Relaxed structures from a DFT study of Al in place of Zr at the 180° domain wall on (010) in polar orthorhombic (Pca21) ZrO2

They can include metastable forms and reference structures, such as a clean host or a free molecule. Learned potentials proposed many of the starting structures, and made any amorphous part.

The defect with the wall at one place (AlO112Zr55, charge -1), relaxed in r2SCAN+rVV10:
168
Lattice="5.0826 5.2714 0 -5.0826 5.2714 0 0.0007 0.0002 35.3542" pbc="T T T"
O -1.278 1.372 0.215
O -3.819 6.522 0.217
O 1.263 6.522 0.217
O -1.277 6.644 0.216
Zr 0.024 2.804 1.149
Zr 0.023 8.076 1.149
Zr -2.519 5.093 1.15
Zr 2.565 5.093 1.151
O -3.172 3.309 2.136
O 1.911 3.309 2.136
O -0.629 4.593 2.136
O -0.629 9.864 2.136
O -0.618 1.961 2.902
O -3.158 5.944 2.902
O 1.925 5.943 2.903
O -0.618 7.232 2.902
Zr 0.04 0.17 3.864
Zr 0.04 5.441 3.863
Zr -2.501 7.737 3.865
Zr 2.582 7.737 3.865
O -1.232 3.872 4.844
O -3.773 4.038 4.843
O 1.31 4.038 4.843
O -1.232 9.144 4.844
O 1.312 1.405 5.251
O -1.229 6.507 5.251
O 3.854 6.507 5.251
O 1.312 6.676 5.251
Zr 0.034 2.808 6.22
Zr -2.508 5.108 6.221
Zr 2.575 5.108 6.221
Zr 0.034 8.079 6.22
O -3.174 3.318 7.193
O 1.909 3.318 7.193
O -0.631 4.6 7.192
O -0.632 9.871 7.192
O -0.649 1.969 7.958
O -3.189 5.952 7.958
O 1.894 5.952 7.958
O -0.649 7.241 7.958
Zr -0.002 0.184 8.934
Zr -0.002 5.456 8.934
Zr -2.544 7.74 8.936
Zr 2.539 7.74 8.936
O 1.235 3.904 9.877
O -1.307 4.024 9.875
O 3.776 4.024 9.876
O 1.235 9.175 9.877
O 1.263 1.385 10.313
O -1.277 6.543 10.315
O 3.806 6.543 10.314
O 1.263 6.657 10.313
Zr -0.038 2.823 11.27
Zr -2.579 5.109 11.272
Zr 2.504 5.109 11.272
Zr -0.038 8.095 11.271
O -1.929 3.324 12.235
O 3.153 3.324 12.236
O 0.611 4.612 12.234
O 0.611 9.883 12.236
O 0.602 1.97 12.994
O -1.94 5.968 12.995
O 3.141 5.968 12.995
O 0.602 7.242 12.995
Zr -0.071 0.182 13.986
Zr -0.07 5.454 13.983
Zr -2.613 7.76 13.986
Zr 2.471 7.76 13.986
O 1.187 3.879 14.948
O -1.355 4.066 14.947
O 3.728 4.066 14.952
O 1.187 9.151 14.951
O -1.34 1.431 15.341
O -3.882 6.514 15.342
O 1.2 6.518 15.342
O -1.34 6.702 15.341
Zr -2.608 5.129 16.347
Zr -0.071 8.089 16.348
Zr -0.072 2.824 16.352
Zr 2.465 5.129 16.351
O -1.918 3.352 17.324
O 3.172 3.358 17.326
O 0.617 4.606 17.319
O 0.637 9.863 17.331
O 0.642 1.953 18.024
O -1.906 6.002 18.026
O 3.175 6.007 18.025
O 0.631 7.234 18.039
Zr -0.077 0.189 19.043
Zr -0.082 5.457 19.073
Zr -2.599 7.767 19.062
Zr 2.455 7.782 19.063
O 1.174 3.868 19.998
O -1.384 4.091 20.021
O 3.722 4.092 20.014
O 1.16 9.147 20.074
O -1.339 1.448 20.376
O -3.886 6.506 20.391
O 1.204 6.51 20.404
O -1.334 6.721 20.401
Zr -0.065 2.804 21.406
Zr 2.481 5.135 21.404
Zr -2.666 5.125 21.459
Zr -0.078 8.119 21.477
O 3.132 3.306 22.341
O -1.895 3.343 22.363
O 0.672 4.559 22.382
O 0.618 9.873 22.549
O 0.615 1.899 23.08
O -1.802 5.972 23.058
O 3.265 5.95 23.058
O 0.708 7.187 23.084
Al -0.189 0.321 23.965
Zr 0.008 5.42 24.089
Zr -2.591 7.682 24.056
Zr 2.542 7.735 24.079
O 3.971 4.145 24.979
O 1.327 3.807 25.066
O -1.224 4.05 25.05
O 1.408 8.956 25.219
O -3.883 6.349 25.314
O -1.259 1.417 25.383
O 1.266 6.408 25.437
O -1.304 6.693 25.433
Zr 0.021 2.761 26.394
Zr -2.581 5.091 26.369
Zr 2.635 5.088 26.353
Zr 0.017 8.059 26.383
O -1.758 3.329 27.441
O 0.765 4.533 27.418
O -1.813 8.603 27.384
O -4.348 4.535 27.465
O 0.755 1.897 28.091
O -1.825 5.953 28.113
O 3.284 5.966 28.1
O 0.721 7.19 28.121
Zr 0.01 0.149 29.107
Zr 0.008 5.404 29.058
Zr -2.523 7.725 29.08
Zr 2.546 7.731 29.081
O 1.277 3.834 30.103
O -1.264 4.036 30.113
O 3.815 4.03 30.095
O 1.279 9.112 30.118
O -1.287 1.4 30.494
O -3.823 6.487 30.493
O 1.254 6.47 30.491
O -1.287 6.671 30.495
Zr 2.531 5.091 31.448
Zr -0.005 8.052 31.449
Zr -0.005 2.792 31.45
Zr -2.542 5.094 31.452
O 0.657 9.852 32.45
O -1.878 3.308 32.457
O 0.662 4.578 32.453
O -1.88 8.576 32.45
O 0.658 1.952 33.211
O -1.883 5.936 33.213
O 3.196 5.935 33.209
O 0.659 7.222 33.21
Zr 0 0.165 34.16
Zr 0.001 5.437 34.165
Zr -2.541 7.725 34.163
Zr 2.543 7.724 34.165
O -1.247 3.893 35.136
O -3.788 4.001 35.133
O 1.295 4.001 35.134
O -1.247 9.164 35.134

The defect with the wall at one place (AlO112Zr55, charge -1), relaxed in r2SCAN+rVV10:
168
Lattice="5.0826 5.2714 0 -5.0826 5.2714 0 0.0007 0.0002 35.3542" pbc="T T T"
O -1.197 1.376 0.223
O -3.738 6.532 0.223
O 1.345 6.533 0.223
O -1.197 6.647 0.223
Zr 0.106 2.812 1.179
Zr -2.435 5.096 1.179
Zr 2.648 5.096 1.18
Zr 0.106 8.084 1.18
O -3.082 3.31 2.146
O 2 3.31 2.145
O -0.541 4.598 2.144
O -0.541 9.869 2.146
O -0.529 1.955 2.905
O -3.069 5.954 2.905
O 2.013 5.953 2.905
O -0.528 7.226 2.905
Zr 0.147 0.165 3.895
Zr 0.145 5.436 3.893
Zr -2.396 7.742 3.894
Zr 2.687 7.743 3.895
O -1.11 3.861 4.858
O -3.652 4.048 4.861
O 1.431 4.046 4.858
O -1.11 9.132 4.862
O -1.123 1.225 5.252
O -1.123 6.499 5.252
O -3.665 6.683 5.253
O 1.418 6.68 5.252
Zr 0.15 2.803 6.261
Zr -2.387 5.108 6.262
Zr 2.69 5.105 6.254
Zr 0.151 8.069 6.26
O -3.082 3.329 7.228
O 1.998 3.33 7.237
O -0.535 4.584 7.229
O -0.552 9.843 7.24
O -0.557 1.928 7.938
O -3.092 5.981 7.942
O 1.993 5.973 7.941
O -0.545 7.212 7.95
Zr 0.154 0.167 8.96
Zr 0.171 5.426 8.98
Zr 2.685 7.738 8.967
Zr -2.377 7.759 8.978
O -1.088 3.838 9.907
O -3.639 4.052 9.901
O 1.461 4.059 9.939
O -1.083 9.128 9.979
O -1.113 1.219 10.317
O -1.112 6.488 10.308
O -3.66 6.687 10.299
O 1.426 6.683 10.318
Zr -2.376 5.091 11.274
Zr 0.144 2.772 11.351
Zr 2.737 5.111 11.375
Zr 0.169 8.091 11.377
O -3.018 3.281 12.233
O 2.002 3.319 12.267
O -0.546 4.547 12.267
O -0.466 9.867 12.399
O -3.081 5.934 12.957
O 1.907 5.95 13.003
O -0.614 7.21 13.012
O -0.499 1.843 13.062
Al -4.681 5.527 13.758
Zr 0.011 5.444 14.009
Zr 2.616 7.685 14.017
Zr -2.504 7.756 14.021
O -3.888 4.099 14.835
O -1.282 3.897 14.93
O 1.257 4.031 14.95
O -1.34 9.064 15.065
O 1.223 1.357 15.239
O 1.258 6.675 15.334
O -1.279 6.485 15.367
O 3.772 6.592 15.467
Zr -0.014 2.787 16.296
Zr -2.604 5.103 16.258
Zr 2.591 5.112 16.28
Zr -0.004 8.1 16.283
O 1.835 3.32 17.321
O -0.717 4.568 17.309
O 4.407 4.583 17.349
O 1.862 8.604 17.265
O -3.225 5.971 18.012
O 1.886 5.963 18.037
O -0.662 7.223 18.034
O -0.648 1.967 18.081
Zr 0.028 0.178 19.018
Zr 0.03 5.431 18.97
Zr -2.51 7.746 18.988
Zr 2.572 7.746 18.986
O -1.241 3.866 20.012
O -3.775 4.043 19.995
O 1.3 4.046 20.009
O -1.241 9.137 20.016
O 1.327 1.408 20.407
O -1.215 6.494 20.397
O 3.856 6.509 20.421
O 1.324 6.685 20.401
Zr 0.043 2.808 21.355
Zr -2.492 5.106 21.353
Zr 2.579 5.106 21.356
Zr 0.045 8.071 21.351
O -3.158 3.317 22.354
O 1.924 3.319 22.359
O -0.615 4.594 22.358
O -0.613 9.866 22.354
O -0.606 1.967 23.122
O -3.147 5.946 23.119
O 1.932 5.948 23.12
O -0.61 7.235 23.115
Zr 0.048 0.175 24.066
Zr 0.048 5.448 24.071
Zr -2.494 7.735 24.069
Zr 2.59 7.736 24.068
O 1.297 3.902 25.042
O -1.245 4.01 25.042
O 3.838 4.009 25.04
O 1.297 9.173 25.041
O 1.328 1.381 25.478
O -1.214 6.531 25.477
O 3.868 6.53 25.477
O 1.327 6.653 25.477
Zr 0.028 2.81 26.41
Zr -2.514 5.1 26.41
Zr 2.57 5.1 26.41
Zr 0.029 8.083 26.41
O -1.858 3.314 27.398
O -4.399 4.597 27.398
O 0.683 4.597 27.398
O -1.858 8.585 27.398
O 0.672 1.964 28.164
O -1.869 5.946 28.164
O 3.214 5.946 28.164
O 0.672 7.236 28.164
Zr 0.016 0.172 29.126
Zr 0.017 5.443 29.125
Zr -2.525 7.739 29.125
Zr 2.558 7.738 29.125
O 1.29 3.872 30.106
O -1.251 4.038 30.106
O 3.832 4.038 30.106
O 1.29 9.143 30.106
O -1.254 1.404 30.513
O -3.796 6.505 30.513
O 1.287 6.505 30.513
O -1.254 6.676 30.513
Zr 0.027 2.804 31.483
Zr -2.515 5.105 31.483
Zr 2.568 5.105 31.483
Zr 0.027 8.076 31.483
O -1.846 3.315 32.456
O -4.387 4.594 32.456
O 0.695 4.594 32.456
O -1.846 8.586 32.456
O 0.713 1.963 33.221
O -1.828 5.946 33.221
O 3.254 5.946 33.221
O 0.713 7.235 33.221
Zr 0.069 0.177 34.198
Zr 0.069 5.448 34.198
Zr -2.473 7.732 34.198
Zr 2.61 7.732 34.198
O -1.167 3.894 35.14
O -3.709 4.015 35.14
O 1.374 4.015 35.14
O -1.167 9.166 35.14

The defect with the wall at one place (AlO112Zr55, charge -1), relaxed in r2SCAN+rVV10:
168
Lattice="5.0826 5.2714 0 -5.0826 5.2714 0 0.0007 0.0002 35.3542" pbc="T T T"
O -1.29 1.377 0.221
O -3.832 6.531 0.222
O 1.251 6.531 0.222
O -1.29 6.649 0.221
Zr 0.009 2.812 1.167
Zr -2.532 5.1 1.168
Zr 2.55 5.099 1.168
Zr 0.009 8.084 1.166
O -3.185 3.314 2.141
O 1.898 3.314 2.141
O -0.642 4.602 2.14
O -0.642 9.873 2.14
O -0.637 1.966 2.906
O -3.177 5.953 2.907
O 1.906 5.953 2.907
O -0.636 7.237 2.906
Zr 0.022 0.176 3.881
Zr 0.022 5.447 3.881
Zr -2.519 7.745 3.882
Zr 2.564 7.745 3.882
O -1.245 3.878 4.848
O -3.786 4.047 4.848
O 1.297 4.046 4.847
O -1.245 9.15 4.848
O 1.291 1.411 5.255
O -1.249 6.515 5.255
O 3.833 6.515 5.255
O 1.291 6.682 5.255
Zr 0.017 2.815 6.237
Zr -2.525 5.114 6.239
Zr 2.558 5.114 6.239
Zr 0.017 8.087 6.238
O -3.19 3.324 7.197
O 1.892 3.323 7.197
O -0.647 4.609 7.196
O 4.435 4.609 7.197
O -0.671 1.974 7.961
O -3.211 5.961 7.962
O 1.872 5.961 7.962
O -0.67 7.245 7.961
Zr -0.023 0.191 8.953
Zr -0.022 5.462 8.95
Zr -2.564 7.748 8.954
Zr 2.52 7.749 8.954
O 1.213 3.908 9.881
O -1.329 4.034 9.878
O 3.754 4.033 9.883
O 1.213 9.18 9.883
O 1.243 1.39 10.318
O -1.297 6.553 10.318
O 3.784 6.552 10.319
O 1.242 6.663 10.318
Zr -0.056 2.833 11.293
Zr -2.593 5.115 11.287
Zr 2.48 5.116 11.291
Zr -0.056 8.099 11.288
O -1.948 3.329 12.241
O 3.142 3.335 12.244
O 0.587 4.626 12.238
O 0.605 9.884 12.247
O 0.6 1.972 12.994
O -1.948 5.979 12.996
O 3.133 5.985 12.995
O 0.59 7.254 13.007
Zr -0.083 0.191 13.988
Zr -0.088 5.46 14.017
Zr -2.606 7.76 14.006
Zr 2.449 7.774 14.007
O 1.173 3.876 14.934
O 3.722 4.081 14.95
O -1.384 4.079 14.955
O 1.159 9.154 15.008
O 1.195 1.239 15.339
O -1.341 1.44 15.325
O -1.337 6.712 15.35
O 1.201 6.516 15.353
Zr -0.066 2.804 16.345
Zr 2.48 5.131 16.342
Zr -2.665 5.122 16.396
Zr -0.079 8.119 16.416
O -1.901 3.34 17.3
O 3.127 3.302 17.278
O 0.666 4.559 17.319
O 0.612 9.874 17.485
O 0.606 1.9 18.023
O 3.256 5.946 18.001
O -1.81 5.966 18.002
O 0.699 7.189 18.028
Al -0.195 0.32 18.904
Zr 0.007 5.419 19.028
Zr -2.594 7.678 18.996
Zr 2.54 7.733 19.019
O 3.972 4.144 19.919
O 1.327 3.806 20.005
O -1.224 4.048 19.99
O 1.409 8.955 20.159
O -1.259 1.416 20.322
O -3.883 6.347 20.255
O 1.266 6.406 20.378
O -1.305 6.692 20.372
Zr 0.023 2.758 21.334
Zr -2.579 5.091 21.31
Zr 2.636 5.087 21.292
Zr 0.019 8.057 21.323
O -1.806 8.604 22.327
O -1.751 3.331 22.385
O -4.341 4.529 22.41
O 0.772 4.528 22.362
O 0.76 1.894 23.028
O 3.289 5.966 23.036
O -1.82 5.954 23.05
O 0.726 7.186 23.058
Zr 0.01 0.145 24.046
Zr 0.009 5.4 23.997
Zr -2.523 7.725 24.019
Zr 2.545 7.731 24.02
O 3.817 4.035 25.043
O 1.279 3.826 25.051
O -1.262 4.04 25.061
O 1.281 9.105 25.067
O -1.287 1.407 25.429
O -3.823 6.477 25.43
O 1.254 6.459 25.426
O -1.286 6.678 25.431
Zr 0 2.786 26.395
Zr -2.536 5.097 26.397
Zr 2.537 5.095 26.393
Zr 0.001 8.045 26.394
O -1.837 3.328 27.427
O -4.384 4.558 27.421
O 0.703 4.556 27.423
O -1.839 8.595 27.42
O 0.687 1.928 28.13
O -1.854 5.957 28.131
O 3.225 5.956 28.127
O 0.688 7.198 28.129
Zr -0.017 0.152 29.102
Zr -0.016 5.423 29.106
Zr -2.558 7.735 29.105
Zr 2.525 7.734 29.106
O 1.249 3.852 30.111
O -1.292 4.039 30.112
O 3.79 4.038 30.11
O 1.249 9.123 30.11
O -1.305 1.402 30.503
O -3.846 6.489 30.503
O 1.236 6.489 30.503
O -1.304 6.674 30.503
Zr -0.028 2.795 31.468
Zr -2.569 5.1 31.469
Zr 2.514 5.099 31.469
Zr -0.028 8.068 31.468
O -1.904 3.31 32.457
O 3.179 3.31 32.457
O 0.636 4.588 32.456
O 0.636 9.86 32.456
O 0.641 1.958 33.217
O -1.902 5.943 33.218
O 3.181 5.943 33.217
O 0.641 7.229 33.217
Zr -0.015 0.173 34.182
Zr -0.014 5.444 34.181
Zr -2.556 7.732 34.183
Zr 2.527 7.732 34.183
O -1.26 3.897 35.14
O -3.8 4.011 35.138
O 1.283 4.01 35.138
O -1.26 9.169 35.14

The defect with the wall at one place (AlO112Zr55, charge -1), relaxed in r2SCAN+rVV10:
168
Lattice="5.0826 5.2714 0 -5.0826 5.2714 0 0.0007 0.0002 35.3542" pbc="T T T"
O -1.283 1.379 0.22
O -3.824 6.533 0.22
O 1.258 6.533 0.219
O -1.283 6.651 0.22
Zr 0.015 2.812 1.167
Zr -2.526 5.1 1.166
Zr 2.556 5.1 1.166
Zr 0.015 8.083 1.167
O -3.182 3.314 2.143
O 1.9 3.314 2.143
O -0.641 4.597 2.144
O -0.641 9.868 2.143
O -0.633 1.961 2.905
O -3.175 5.95 2.905
O 1.908 5.95 2.905
O -0.633 7.232 2.905
Zr 0.03 0.169 3.881
Zr 0.03 5.44 3.881
Zr -2.512 7.741 3.881
Zr 2.571 7.741 3.881
O -1.238 3.864 4.858
O -3.78 4.045 4.858
O 1.303 4.045 4.858
O -1.239 9.136 4.857
O 1.298 1.411 5.252
O -1.244 6.497 5.252
O 3.839 6.498 5.252
O 1.298 6.683 5.252
Zr 0.018 2.799 6.245
Zr -2.523 5.109 6.245
Zr 2.56 5.109 6.244
Zr 0.018 8.071 6.245
O 1.862 3.33 7.228
O -0.68 4.576 7.229
O 4.404 4.577 7.227
O 1.862 8.602 7.228
O -0.691 1.938 7.944
O -3.233 5.968 7.945
O 1.849 5.968 7.944
O -0.692 7.21 7.944
Zr -0.002 0.162 8.958
Zr 0 5.435 8.956
Zr -2.543 7.744 8.957
Zr 2.541 7.741 8.957
O -1.262 3.859 9.921
O -3.801 4.044 9.923
O 1.279 4.048 9.919
O -1.261 9.13 9.916
O 1.268 1.404 10.315
O -1.274 6.498 10.313
O 3.808 6.499 10.314
O 1.268 6.68 10.317
Zr -0.001 2.803 11.321
Zr -2.544 5.101 11.318
Zr 2.535 5.106 11.326
Zr -0.007 8.073 11.319
O 1.874 3.305 12.262
O -0.678 4.594 12.269
O 4.411 4.598 12.259
O 1.854 8.588 12.286
O -0.71 1.956 13.024
O -3.248 5.947 13.028
O 1.838 5.95 13.036
O -0.709 7.222 13.024
Zr -0.052 0.176 14.021
Zr -0.068 5.444 14.042
Zr -2.59 7.723 14.033
Zr 2.484 7.744 14.048
O 1.172 3.874 14.927
O 3.725 4.015 14.921
O -1.368 4.016 14.957
O 1.171 9.174 14.999
O 1.207 1.362 15.393
O -1.339 6.529 15.395
O 3.754 6.531 15.376
O 1.202 6.646 15.39
Zr 2.447 5.077 16.301
Zr -0.074 2.785 16.39
Zr -2.653 5.109 16.397
Zr -0.089 8.111 16.412
O 3.053 3.261 17.241
O -1.979 3.297 17.273
O 0.574 4.57 17.276
O 0.491 9.888 17.407
O 3.078 5.914 18.022
O 0.506 1.857 18.119
O -1.894 5.927 18.07
O 0.623 7.236 18.08
Al 4.708 5.53 18.783
Zr 0.046 5.452 19.045
Zr -2.559 7.682 19.056
Zr 2.557 7.759 19.058
O 3.937 4.091 19.86
O 1.335 3.907 19.953
O -1.201 4.027 19.976
O 1.394 9.076 20.09
O -1.167 1.352 20.277
O 1.337 6.496 20.408
O -1.198 6.673 20.374
O -3.705 6.612 20.516
Zr 0.071 2.791 21.325
Zr -2.532 5.115 21.31
Zr 2.66 5.105 21.289
Zr 0.063 8.104 21.313
O 0.774 4.571 22.338
O -1.802 8.609 22.297
O -1.78 3.325 22.35
O -4.349 4.587 22.378
O 3.279 5.973 23.043
O 0.7 1.974 23.115
O -1.831 5.965 23.069
O 0.717 7.228 23.065
Zr 0.028 0.182 24.047
Zr 0.026 5.435 24
Zr -2.516 7.75 24.016
Zr 2.567 7.75 24.018
O 1.3 3.866 25.049
O -1.241 4.054 25.047
O 3.833 4.051 25.033
O 1.3 9.136 25.053
O -1.269 1.42 25.435
O -3.798 6.505 25.448
O 1.273 6.49 25.424
O -1.266 6.696 25.428
Zr 0.021 2.807 26.389
Zr -2.515 5.114 26.39
Zr 2.556 5.114 26.387
Zr 0.019 8.07 26.386
O -1.824 3.342 27.418
O -4.369 4.577 27.414
O 0.715 4.576 27.418
O -1.826 8.613 27.413
O 0.693 1.949 28.131
O -1.843 5.973 28.129
O 3.235 5.97 28.129
O 0.698 7.216 28.124
Zr -0.004 0.167 29.098
Zr -0.003 5.44 29.103
Zr 2.539 7.749 29.1
Zr -2.546 7.751 29.099
O 1.262 3.866 30.107
O -1.279 4.051 30.107
O 3.803 4.051 30.106
O 1.262 9.137 30.106
O -1.293 1.414 30.501
O -3.834 6.502 30.5
O 1.248 6.503 30.5
O -1.293 6.686 30.5
Zr -0.016 2.806 31.465
Zr -2.558 5.109 31.464
Zr 2.526 5.109 31.465
Zr -0.016 8.079 31.465
O -1.894 3.318 32.454
O 3.189 3.319 32.454
O 0.647 4.597 32.454
O 0.647 9.868 32.454
O 0.649 1.965 33.215
O -1.892 5.95 33.215
O 3.191 5.95 33.215
O 0.649 7.236 33.215
Zr -0.007 0.177 34.18
Zr -0.007 5.448 34.179
Zr -2.548 7.737 34.179
Zr 2.535 7.737 34.179
O -1.252 3.9 35.139
O -3.794 4.013 35.139
O 1.289 4.013 35.139
O -1.252 9.171 35.139

The defect with the wall at one place (AlO112Zr55, charge -1), relaxed in r2SCAN+rVV10:
168
Lattice="5.0826 5.2714 0 -5.0826 5.2714 0 0.0007 0.0002 35.3542" pbc="T T T"
O -1.238 1.38 0.217
O -3.779 6.532 0.217
O 1.304 6.532 0.217
O -1.238 6.651 0.217
Zr 0.067 2.813 1.161
Zr -2.474 5.098 1.16
Zr 2.609 5.098 1.16
Zr 0.068 8.084 1.161
O -3.12 3.312 2.139
O 1.962 3.312 2.139
O -0.58 4.597 2.139
O -0.58 9.868 2.139
O -0.559 1.956 2.899
O -3.101 5.951 2.899
O 1.981 5.951 2.899
O -0.559 7.227 2.899
Zr 0.115 0.164 3.875
Zr 0.115 5.436 3.876
Zr -2.427 7.741 3.875
Zr 2.656 7.741 3.875
O -1.145 3.86 4.853
O -3.686 4.044 4.853
O 1.397 4.044 4.853
O -1.144 9.131 4.853
O -1.15 1.224 5.246
O -1.15 6.495 5.246
O -3.691 6.679 5.246
O 1.392 6.679 5.246
Zr 0.121 2.797 6.239
Zr -2.42 5.104 6.238
Zr 2.663 5.104 6.238
Zr 0.121 8.069 6.239
O -3.111 3.327 7.225
O 1.971 3.327 7.225
O -0.57 4.574 7.225
O -0.57 9.845 7.226
O -0.569 1.931 7.936
O -3.11 5.968 7.936
O 1.972 5.969 7.936
O -0.568 7.202 7.936
Zr 0.138 5.426 8.949
Zr -2.404 7.742 8.949
Zr 2.679 7.743 8.95
Zr 0.139 0.154 8.951
O -1.113 3.847 9.921
O -3.655 4.05 9.923
O 1.428 4.048 9.922
O -1.113 9.117 9.924
O -1.127 1.214 10.304
O -1.127 6.487 10.304
O -3.668 6.682 10.304
O 1.414 6.679 10.303
Zr 0.148 2.795 11.32
Zr -2.39 5.101 11.321
Zr 2.688 5.1 11.315
Zr 0.149 8.06 11.321
O -3.084 3.321 12.287
O 1.994 3.323 12.296
O -0.541 4.575 12.29
O -0.552 9.837 12.296
O -0.562 1.919 12.995
O -3.098 5.974 12.999
O 1.987 5.966 12.998
O -0.552 7.2 13.008
Zr 0.151 0.157 14.018
Zr 0.165 5.415 14.041
Zr -2.385 7.747 14.035
Zr 2.685 7.732 14.026
O -1.089 3.831 14.97
O -3.64 4.041 14.954
O 1.457 4.047 14.996
O -1.088 9.121 15.018
O -1.116 1.213 15.376
O -1.116 6.483 15.371
O -3.664 6.673 15.363
O 1.426 6.666 15.377
Zr -2.382 5.083 16.347
Zr 0.143 2.76 16.416
Zr 2.737 5.098 16.422
Zr 0.172 8.085 16.414
O -2.994 3.258 17.266
O 2.032 3.295 17.308
O -0.522 4.548 17.323
O -0.43 9.862 17.4
O -3.094 5.913 18.04
O -0.496 1.833 18.13
O 1.929 5.931 18.079
O -0.596 7.203 18.073
Al -4.727 5.469 18.839
Zr 0.029 5.458 19.065
Zr 2.628 7.683 19.069
Zr -2.494 7.751 19.074
O 1.246 9.214 19.862
O 1.264 3.884 19.979
O -1.274 4.028 19.974
O 3.799 4.025 19.984
O 1.214 1.3 20.299
O -1.275 6.55 20.438
O 1.263 6.665 20.402
O 3.759 6.618 20.528
Zr -0.025 2.775 21.316
Zr -2.584 5.108 21.315
Zr 2.564 5.112 21.321
Zr -0.01 8.156 21.282
O -1.915 3.345 22.331
O 3.208 3.337 22.343
O -4.43 4.603 22.323
O 0.645 4.595 22.319
O 0.641 1.959 23.071
O 3.164 5.944 23.123
O -1.932 5.955 23.085
O 0.618 7.251 23.077
Zr -0.041 0.179 24.044
Zr -0.039 5.456 24
Zr -2.572 7.749 24.033
Zr 2.49 7.744 24.024
O 1.243 3.874 25.038
O -1.298 4.052 25.038
O 1.238 9.152 25.041
O 3.786 4.05 25.051
O -1.313 1.423 25.443
O -3.86 6.506 25.436
O 1.221 6.506 25.436
O -1.32 6.697 25.437
Zr -0.026 2.812 26.387
Zr -2.562 5.119 26.386
Zr 2.511 5.122 26.389
Zr -0.026 8.076 26.393
O -1.866 3.347 27.412
O 3.216 3.346 27.414
O -4.404 4.579 27.412
O 0.675 4.582 27.412
O 0.667 1.955 28.129
O -1.871 5.971 28.128
O 3.207 5.97 28.13
O 0.669 7.225 28.132
Zr -0.019 0.173 29.099
Zr -0.019 5.445 29.104
Zr -2.561 7.749 29.101
Zr 2.524 7.75 29.102
O 1.256 3.87 30.104
O -1.285 4.051 30.104
O 3.798 4.051 30.105
O 1.256 9.141 30.105
O -1.297 1.417 30.5
O -3.839 6.504 30.499
O 1.244 6.505 30.5
O -1.298 6.688 30.499
Zr -0.012 2.806 31.465
Zr -2.554 5.112 31.464
Zr 2.53 5.112 31.464
Zr -0.012 8.078 31.465
O -1.88 3.322 32.452
O 3.203 3.322 32.452
O -4.421 4.595 32.453
O 0.662 4.595 32.452
O 0.675 1.967 33.212
O -1.866 5.949 33.212
O 3.217 5.949 33.212
O 0.675 7.238 33.213
Zr 0.029 0.179 34.18
Zr 0.029 5.451 34.179
Zr -2.512 7.735 34.179
Zr 2.57 7.735 34.179
O -1.208 3.898 35.134
O -3.75 4.014 35.135
O 1.333 4.014 35.134
O -1.208 9.17 35.134
